Relaxed surfaces of La3AlO (Pm-3m)

Miller indices refer to the conventional cell with roughly a = 5.0 Å. A slab's termination, or an adsorbate's site, needn't be the most stable one. Unless it was free, the lattice is the bulk crystal's, which may come from another functional.

A (100) slab with La2O beyond the crystal's formula (Al2La8O3), relaxed in r2SCAN+rVV10:
13
Lattice="5.0183 0 0 0 5.0183 0 0 0 25.6766" pbc="T T F"
La 2.509 0 7.841
La 0 2.509 7.841
O 2.509 2.509 7.798
Al 0 0 10.235
La 2.509 2.509 10.362
La 2.509 0 12.838
La 0 2.509 12.838
O 2.509 2.509 12.838
La 2.509 2.509 15.314
Al 0 0 15.442
La 2.509 0 17.835
La 0 2.509 17.835
O 2.509 2.509 17.878

A (100) slab with AlLa beyond the crystal's formula (Al3La7O2), relaxed in r2SCAN+rVV10:
12
Lattice="5.0183 0 0 0 5.0183 0 0 0 25.6766" pbc="T T F"
La 2.509 2.509 7.8
Al 0 0 8.215
O 2.509 2.509 10.239
La 2.509 0 10.357
La 0 2.509 10.357
Al 0 0 12.838
La 2.509 2.509 12.838
La 2.509 0 15.32
La 0 2.509 15.32
O 2.509 2.509 15.438
Al 0 0 17.461
La 2.509 2.509 17.877

A (100) slab with AlLa5 beyond the crystal's formula (Al2La8O), relaxed in r2SCAN+rVV10:
11
Lattice="5.0183 0 0 0 5.0183 0 0 0 25.6766" pbc="T T F"
La 2.509 0 8.077
La 0 2.509 8.077
Al 0 0 10.325
La 2.509 2.509 10.286
La 2.509 0 12.838
La 0 2.509 12.838
O 2.509 2.509 12.838
Al 0 0 15.352
La 2.509 2.509 15.391
La 2.509 0 17.6
La 0 2.509 17.6
